Relaxed structures: P-3m1 Zr5Te6(10-11) on Fm-3m LaP(100)

1 cell of Zr5Te6(10-11) on 8 of LaP(100), with [1-210] along [010]; the film is strained by +2.8% and −2.7% in the plane and −0.5% along its normal. The learned potential PET-MAD placed the film on the substrate, for up to three pairs of terminations. DFT then relaxed up to 6 Å on each side of the interface, with the rest of the substrate held and the rest of the film rigid, and the same atoms of each slab alone.

The interface (64 La, 64 P, 36 Te and 30 Zr atoms), relaxed in r2SCAN+rVV10:
194
Lattice="-8.5556 8.5556 0 -4.2778 -12.8334 0 0 0 50.4" pbc="T T F"
P -4.279 -12.824 7.673
La -6.414 -10.682 7.724
P -8.557 -8.546 7.673
P -4.279 -8.546 7.673
La -10.692 -6.405 7.724
La -6.414 -6.405 7.724
La -2.137 -6.405 7.724
P -8.557 -4.269 7.673
P -4.279 -4.269 7.673
La -10.692 -2.127 7.724
La -6.414 -2.127 7.724
La -2.137 -2.127 7.724
P -8.557 0.009 7.673
P -4.279 0.009 7.673
La -6.414 2.151 7.724
P -8.557 4.287 7.673
P -6.423 -6.412 10.636
P -2.145 -6.412 10.636
P -10.701 -2.134 10.636
P -6.423 -2.134 10.636
P -2.145 -2.134 10.636
P -6.423 2.144 10.636
P -2.145 2.144 10.636
P -6.423 6.421 10.636
La -4.275 -12.825 10.668
La -8.553 -8.547 10.668
La -4.275 -8.547 10.668
La -8.553 -4.27 10.668
La -4.275 -4.27 10.668
La -8.553 0.008 10.668
La -4.275 0.008 10.668
La -8.553 4.286 10.668
P -4.278 -8.556 13.648
La -6.417 -6.417 13.648
La -2.139 -6.417 13.648
P -8.556 -4.278 13.648
P -4.278 -4.278 13.648
La -10.694 -2.139 13.648
La -6.417 -2.139 13.648
La -2.139 -2.139 13.648
P -8.556 0 13.648
P -4.278 0 13.648
P 0 0 13.648
La -6.417 2.139 13.648
La -2.139 2.139 13.648
P -8.556 4.278 13.648
P -4.278 4.278 13.648
La -6.417 6.417 13.648
La -4.278 -8.556 16.673
P -6.417 -6.417 16.673
P -2.139 -6.417 16.673
La -8.556 -4.278 16.673
La -4.278 -4.278 16.673
P -10.694 -2.139 16.673
P -6.417 -2.139 16.673
P -2.139 -2.139 16.673
La -8.556 0 16.673
La -4.278 0 16.673
La 0 0 16.673
P -6.417 2.139 16.673
P -2.139 2.139 16.673
La -8.556 4.278 16.673
La -4.278 4.278 16.673
P -6.417 6.417 16.673
P -4.278 -8.556 19.698
La -6.417 -6.417 19.698
La -2.139 -6.417 19.698
P -8.556 -4.278 19.698
P -4.278 -4.278 19.698
La -10.694 -2.139 19.698
La -6.417 -2.139 19.698
La -2.139 -2.139 19.698
P -8.556 0 19.698
P -4.278 0 19.698
P 0 0 19.698
La -6.417 2.139 19.698
La -2.139 2.139 19.698
P -8.556 4.278 19.698
P -4.278 4.278 19.698
La -6.417 6.417 19.698
La -4.278 -8.556 22.722
P -6.417 -6.417 22.722
P -2.139 -6.417 22.722
La -8.556 -4.278 22.722
La -4.278 -4.278 22.722
P -10.694 -2.139 22.722
P -6.417 -2.139 22.722
P -2.139 -2.139 22.722
La -8.556 0 22.722
La -4.278 0 22.722
La 0 0 22.722
P -6.417 2.139 22.722
P -2.139 2.139 22.722
La -8.556 4.278 22.722
La -4.278 4.278 22.722
P -6.417 6.417 22.722
P -4.266 -8.562 25.637
La -10.717 -6.383 25.675
La -6.414 -6.423 25.726
La -10.653 -2.165 25.724
La -2.143 -2.113 25.723
La -10.682 2.141 25.656
La -6.434 2.112 25.737
P -8.563 4.311 25.688
P -4.32 4.251 25.738
La -6.421 -10.687 25.776
P -8.525 -4.271 25.773
P -4.252 -4.266 25.821
La -6.399 -2.15 25.766
P -8.533 -0.024 25.781
P -4.259 0.011 25.894
P -0.039 0.015 25.86
La -4.068 -8.536 28.459
P -10.67 -6.229 28.528
P -10.587 2.152 28.523
La -8.637 4.257 28.546
La -4.483 4.365 28.62
P -6.551 -6.6 28.689
La -8.514 -4.295 28.733
P -6.327 -2.172 28.747
P -6.24 -10.484 28.81
La -4.272 -4.33 28.81
P -10.591 -2.127 28.809
La -8.542 -0.044 28.77
La -12.735 -4.169 28.87
La -4.308 -0.039 28.858
P -6.581 2.14 28.875
P -2.051 -2.127 29.294
Zr -6.331 -8.823 30.957
Te -4.389 -6.706 31.044
Te -7.154 5.272 31.173
Te -4.092 2.074 31.315
Zr -6.823 2.516 31.568
Zr -1.357 -2.771 31.769
Te -6.962 -0.33 32.247
Te -9.702 2.664 32.242
Te -10.769 -4.208 32.41
Te -8.065 -6.891 32.476
Te -4.151 -3.046 32.454
Zr -9.225 -1.843 33.005
Te -5.078 -10.074 33.134
Zr -5.704 -5.324 33.096
Zr -2.964 -7.886 33.197
Zr -0.473 -0.128 33.713
Zr -3.747 3.366 33.832
Zr -6.398 5.954 33.874
Te -3.402 0.327 34.255
Zr -8.584 0.945 34.431
Zr -2.81 -4.835 34.47
Te -7.54 -3.652 34.55
Te -6.474 3.026 34.575
Zr -5.503 -1.595 34.704
Te -9.299 5.802 34.683
Te -4.712 -6.868 35.252
Zr -10.295 -3.986 35.349
Te -10.579 -1.008 35.306
Zr -7.744 -6.485 35.376
Te -4.393 -12.051 36.475
Te -7.24 -9.175 36.58
Zr -2.405 -0.964 36.631
Zr -4.739 1.368 36.648
Te -9.711 2.608 36.623
Te -10.271 -6.48 36.655
Te -4.208 -3.232 36.78
Te -7.003 -0.426 36.79
Zr -3.721 -5.879 37.847
Zr -9.696 0.043 37.867
Te -6.683 -5.572 38.066
Te -9.383 -2.974 38.16
Te -6.472 3.172 38.343
Te -9.249 5.836 38.453
Zr -5.949 -10.883 38.62
Te -4.057 -8.663 38.572
Zr -8.6 -7.636 38.78
Zr -11.552 -4.797 38.78
Te -3.773 0.038 39.075
Zr -6.725 0.571 39.476
Zr -9.18 3.022 39.507
Zr -3.319 -2.936 39.585
Zr -11.152 -1.942 40.089
Te -6.334 -2.308 40.211
Zr -8.127 -4.648 40.293
Zr -5.895 -6.975 40.399
Te -3.323 -5.647 40.716
Te -9.241 0.166 40.74
Te -7.421 -9.383 40.858
Te -10.29 -6.434 40.93
Te -4.622 -12.255 40.969
Zr -6.095 3.483 41.051
Zr -8.918 6.105 41.2
Zr -5.026 -3.877 42.022
Te -2.898 -2.086 42.438
Te -8.507 3.584 42.489
Te -6.994 -5.746 42.812

The strained slab of P-3m1 Zr5Te6(10-11) alone (36 Te and 30 Zr atoms), relaxed in r2SCAN+rVV10:
66
Lattice="-8.5556 8.5556 0 -4.2778 -12.8334 0 0 0 25.6" pbc="T T F"
Te -4.33 -6.705 6.611
Te -7.1 5.477 6.915
Te -4.201 2.579 7.005
Zr -6.309 -8.507 7.44
Zr -6.811 2.968 8.191
Zr -9.49 5.414 8.367
Te -6.755 -0.087 8.474
Te -9.664 2.546 8.531
Te -3.906 -3.027 8.568
Te -8.089 -6.759 8.705
Te -10.724 -4.006 8.661
Zr -5.476 -5.467 9.003
Zr -3.324 -7.767 9.169
Te -5.133 -10.102 9.328
Zr -8.777 -1.878 9.33
Zr -3.858 3.366 9.863
Zr -6.506 5.946 9.919
Zr -0.379 -0.185 9.964
Te -3.364 0.372 10.372
Zr -2.831 -4.791 10.656
Zr -8.443 0.909 10.668
Te -7.343 -3.763 10.785
Zr -5.503 -1.564 10.766
Te -6.48 3.143 10.953
Te -9.22 5.784 11.094
Te -10.565 -0.906 11.32
Te -4.743 -6.815 11.404
Zr -10.212 -3.926 11.504
Zr -7.717 -6.52 11.566
Te -4.34 -12.007 12.652
Te -7.222 -9.173 12.688
Te -10.241 -6.446 12.807
Zr -2.374 -0.929 12.783
Zr -4.708 1.403 12.8
Te -9.681 2.643 12.775
Te -4.177 -3.198 12.932
Te -6.973 -0.391 12.942
Zr -3.69 -5.844 14
Zr -9.666 0.077 14.019
Te -6.652 -5.537 14.218
Te -9.353 -2.939 14.312
Te -6.441 3.207 14.495
Te -9.218 5.871 14.605
Te -4.027 -8.629 14.725
Zr -5.918 -10.849 14.773
Zr -8.569 -7.602 14.932
Zr -11.521 -4.763 14.932
Te -3.742 0.073 15.227
Zr -6.694 0.606 15.628
Zr -3.288 -2.901 15.737
Zr -9.15 3.057 15.659
Zr -11.121 -1.908 16.241
Zr -8.096 -4.613 16.445
Te -6.303 -2.274 16.363
Zr -5.865 -6.94 16.551
Te -3.292 -5.612 16.868
Te -9.211 0.2 16.892
Te -7.39 -9.349 17.01
Te -4.591 -12.22 17.121
Te -10.259 -6.399 17.082
Zr -6.064 3.518 17.203
Zr -8.887 6.14 17.352
Zr -4.995 -3.842 18.174
Te -2.868 -2.051 18.591
Te -8.476 3.618 18.641
Te -6.963 -5.712 18.964
